Relaxed structures: P-3m1 Sc2C(0001) on C2/m Al2O3(100)

7 cells of Sc2C(0001) on 4 of Al2O3(100), with [1-100] along [010]; the film is strained by +0.9% and −3.5% in the plane and +0.5% along its normal. The learned potential PET-MAD placed the film on the substrate, for up to three pairs of terminations. DFT then relaxed up to 6 Å on each side of the interface, with the rest of the substrate held and the rest of the film rigid, and the same atoms of each slab alone.

The interface (64 Al, 21 C, 96 O and 42 Sc atoms), relaxed in r2SCAN+rVV10:
223
Lattice="-5.8057 0 0 -2.9028 -11.2194 0 0 0 50.4" pbc="T T F"
O -7.257 -10.081 6.871
O -4.354 -10.081 6.871
O -7.258 -6.909 6.896
O -4.355 -6.909 6.896
O -4.354 -4.471 6.871
O -1.451 -4.471 6.871
O -4.355 -1.299 6.896
O -1.452 -1.299 6.896
Al -5.805 -5.686 7.129
Al -2.902 -5.686 7.129
Al -5.805 -0.076 7.129
Al -2.902 -0.076 7.129
Al -7.256 -8.501 7.709
Al -4.354 -8.501 7.709
Al -4.353 -2.891 7.709
Al -1.451 -2.891 7.709
O -5.805 -8.517 8.725
O -2.902 -8.517 8.725
O -5.805 -2.907 8.725
O -2.902 -2.907 8.725
O -5.805 -5.661 8.948
O -2.902 -5.661 8.948
O -5.805 -0.051 8.948
O -2.902 -0.051 8.948
Al -7.256 -5.697 9.915
Al -4.354 -5.697 9.915
Al -4.354 -0.087 9.915
Al -1.451 -0.087 9.915
Al -5.805 -8.421 10.606
Al -2.902 -8.421 10.606
Al -5.805 -2.812 10.606
Al -2.902 -2.812 10.606
O -7.256 -7.254 10.699
O -4.354 -7.254 10.699
O -4.354 -1.645 10.699
O -1.451 -1.645 10.699
O -7.256 -9.765 10.804
O -4.353 -9.765 10.804
O -4.353 -4.156 10.804
O -1.451 -4.156 10.804
O -5.806 -8.584 12.552
O -2.903 -8.584 12.552
O -5.806 -2.974 12.552
O -2.903 -2.974 12.552
O -5.806 -11.114 12.68
O -2.903 -11.114 12.68
Al -7.257 -9.935 12.722
Al -4.354 -9.935 12.722
O -5.806 -5.504 12.68
O -2.903 -5.504 12.68
Al -4.354 -4.326 12.722
Al -1.451 -4.326 12.722
Al -5.806 -7.057 13.49
Al -2.903 -7.057 13.49
Al -5.806 -1.448 13.49
Al -2.903 -1.448 13.49
O -7.257 -7.107 14.472
O -4.354 -7.107 14.472
O -4.354 -1.497 14.472
O -1.451 -1.497 14.472
O -7.257 -9.813 14.581
O -4.354 -9.813 14.581
O -4.354 -4.204 14.581
O -1.451 -4.204 14.581
Al -5.806 -9.863 15.563
Al -2.903 -9.863 15.563
Al -5.806 -4.253 15.563
Al -2.903 -4.253 15.563
Al -7.257 -6.985 16.331
Al -4.354 -6.985 16.331
Al -4.354 -1.375 16.331
Al -1.451 -1.375 16.331
O -5.806 -5.807 16.372
O -2.903 -5.807 16.372
O -5.806 -0.197 16.372
O -2.903 -0.197 16.372
O -5.806 -8.336 16.501
O -2.903 -8.336 16.501
O -5.806 -2.727 16.501
O -2.903 -2.727 16.501
O -7.257 -7.159 18.254
O -4.354 -7.159 18.254
O -4.354 -1.549 18.254
O -1.451 -1.549 18.254
O -7.257 -9.688 18.382
O -4.354 -9.688 18.382
Al -5.806 -8.51 18.424
Al -2.903 -8.51 18.424
O -4.354 -4.079 18.382
O -1.451 -4.079 18.382
Al -5.806 -2.901 18.424
Al -2.903 -2.901 18.424
Al -7.257 -5.632 19.192
Al -4.354 -5.632 19.192
Al -4.354 -0.022 19.192
Al -1.451 -0.022 19.192
O -5.806 -5.681 20.174
O -2.903 -5.681 20.174
O -5.806 -0.072 20.174
O -2.903 -0.072 20.174
O -5.806 -8.388 20.283
O -2.903 -8.388 20.283
O -5.806 -2.779 20.283
O -2.903 -2.779 20.283
Al -7.257 -8.438 21.264
Al -4.354 -8.438 21.264
Al -4.354 -2.828 21.264
Al -1.451 -2.828 21.264
Al -5.806 -11.169 22.032
Al -2.903 -11.169 22.032
Al -5.806 -5.559 22.032
Al -2.903 -5.559 22.032
O -7.257 -9.991 22.074
O -4.354 -9.991 22.074
O -4.354 -4.381 22.074
O -1.451 -4.381 22.074
O -7.257 -6.911 22.202
O -4.354 -6.911 22.202
O -4.354 -1.302 22.202
O -1.451 -1.302 22.202
O -5.807 -5.738 23.971
O -2.901 -5.736 23.976
O -5.804 -0.124 23.96
O -2.905 -0.122 23.965
O -5.807 -8.28 24.084
O -2.899 -8.28 24.099
Al -7.255 -7.098 24.13
Al -4.355 -7.101 24.128
O -5.807 -2.68 24.086
O -2.902 -2.679 24.072
Al -4.354 -1.496 24.106
Al -1.453 -1.494 24.105
Al -5.812 -9.818 24.926
Al -2.896 -9.83 24.931
Al -5.81 -4.223 24.934
Al -2.896 -4.212 24.933
O -7.254 -9.845 25.942
O -4.356 -9.844 25.916
O -4.354 -4.253 25.922
O -1.449 -4.25 25.943
O -4.354 -1.368 25.938
O -1.454 -1.377 25.936
O -7.242 -6.987 25.99
O -4.363 -6.987 25.982
Al -5.807 -1.476 26.904
Al -2.903 -1.328 26.91
Al -5.799 -7.009 26.994
Al -2.902 -7.017 26.952
O -2.929 -11.215 27.848
Al -4.329 -9.842 27.786
Al -4.323 -4.193 27.798
O -2.921 -2.823 27.822
O -5.779 -11.088 27.912
Al -7.291 -9.861 27.853
O -2.911 -8.521 27.891
O -2.906 -5.528 27.912
Al -1.487 -4.178 27.854
O -5.784 -2.951 27.878
O -5.786 -8.492 27.982
O -5.787 -5.55 28.017
Sc -2.904 -2.398 30.11
Sc -5.805 -0.456 30.114
Sc -5.814 -10.241 30.217
Sc -2.898 -8.691 30.176
Sc -5.813 -7.036 30.182
Sc -2.901 -5.363 30.173
Sc -5.808 -3.83 30.218
C -3.908 -7.031 31.259
C -0.966 -2.169 31.288
C -3.872 -0.678 31.285
C -6.761 -8.605 31.409
C -6.758 -5.463 31.405
C -3.872 -10.229 31.498
C -3.87 -3.838 31.514
Sc -7.735 -10.251 32.639
Sc -1.948 -7.032 32.614
Sc -1.927 -3.815 32.638
Sc -4.859 -2.2 32.603
Sc -1.956 -0.649 32.598
Sc -4.844 -8.624 32.659
Sc -4.844 -5.443 32.662
Sc -3.767 -10.224 35.648
Sc -6.67 -8.621 35.648
Sc -3.767 -7.019 35.648
Sc -6.67 -5.416 35.648
Sc -3.767 -3.813 35.648
Sc -0.864 -2.21 35.648
Sc -3.767 -0.608 35.648
C -7.639 -10.227 36.896
C -4.736 -8.624 36.896
C -1.833 -7.021 36.896
C -4.736 -5.419 36.896
C -1.833 -3.816 36.896
C -4.736 -2.213 36.896
C -1.833 -0.61 36.896
Sc -5.71 -10.227 38.136
Sc -2.807 -8.624 38.136
Sc -5.71 -7.021 38.136
Sc -2.807 -5.419 38.136
Sc -5.71 -3.816 38.136
Sc -2.807 -2.213 38.136
Sc -5.71 -0.61 38.136
Sc -3.815 -10.23 41.161
Sc -6.718 -8.627 41.161
Sc -3.815 -7.024 41.161
Sc -6.718 -5.422 41.161
Sc -3.815 -3.819 41.161
Sc -0.912 -2.216 41.161
Sc -3.815 -0.613 41.161
C -7.688 -10.233 42.436
C -4.785 -8.63 42.436
C -1.882 -7.028 42.436
C -4.785 -5.425 42.436
C -1.882 -3.822 42.436
C -4.785 -2.219 42.436
C -1.882 -0.616 42.436
Sc -5.758 -10.232 43.62
Sc -2.856 -8.63 43.62
Sc -5.758 -7.027 43.62
Sc -2.856 -5.424 43.62
Sc -5.758 -3.821 43.62
Sc -2.856 -2.219 43.62
Sc -5.758 -0.616 43.62

The strained slab of P-3m1 Sc2C(0001) alone (21 C and 42 Sc atoms), relaxed in r2SCAN+rVV10:
63
Lattice="-5.8057 0 0 -2.9028 -11.2194 0 0 0 26.88" pbc="T T F"
Sc -5.673 -10.502 6.737
Sc -2.77 -8.9 6.737
Sc -5.673 -7.297 6.737
Sc -2.77 -5.694 6.737
Sc -5.673 -4.091 6.737
Sc -2.77 -2.489 6.737
Sc -5.673 -0.886 6.737
C -3.749 -10.502 7.856
C -6.652 -8.9 7.856
C -3.749 -7.297 7.856
C -6.652 -5.694 7.857
C -3.749 -4.091 7.857
C -0.846 -2.489 7.857
C -3.749 -0.886 7.857
Sc -7.617 -10.505 9.189
Sc -4.714 -8.902 9.189
Sc -7.617 -7.299 9.189
Sc -4.714 -5.696 9.189
Sc -1.811 -4.093 9.189
Sc -4.714 -2.491 9.189
Sc -1.811 -0.888 9.189
Sc -3.665 -10.536 12.166
Sc -6.568 -8.933 12.166
Sc -3.665 -7.33 12.166
Sc -6.568 -5.728 12.166
Sc -3.665 -4.125 12.166
Sc -0.762 -2.522 12.166
Sc -3.665 -0.919 12.166
C -7.537 -10.539 13.414
C -4.635 -8.936 13.414
C -7.537 -7.333 13.414
C -4.635 -5.73 13.414
C -1.732 -4.128 13.414
C -4.635 -2.525 13.414
C -1.732 -0.922 13.414
Sc -5.608 -10.539 14.654
Sc -2.705 -8.936 14.654
Sc -5.608 -7.333 14.654
Sc -2.705 -5.73 14.654
Sc -5.608 -4.128 14.654
Sc -2.705 -2.525 14.654
Sc -5.608 -0.922 14.654
Sc -3.714 -10.542 17.679
Sc -6.616 -8.939 17.679
Sc -3.714 -7.336 17.679
Sc -6.616 -5.733 17.679
Sc -3.714 -4.131 17.679
Sc -0.811 -2.528 17.679
Sc -3.713 -0.925 17.679
C -7.586 -10.545 18.954
C -4.683 -8.942 18.954
C -7.586 -7.339 18.954
C -4.683 -5.736 18.954
C -1.78 -4.133 18.954
C -4.683 -2.531 18.954
C -1.78 -0.928 18.954
Sc -5.657 -10.544 20.138
Sc -2.754 -8.941 20.138
Sc -5.657 -7.338 20.138
Sc -2.754 -5.736 20.138
Sc -5.657 -4.133 20.138
Sc -2.754 -2.53 20.138
Sc -5.657 -0.927 20.138
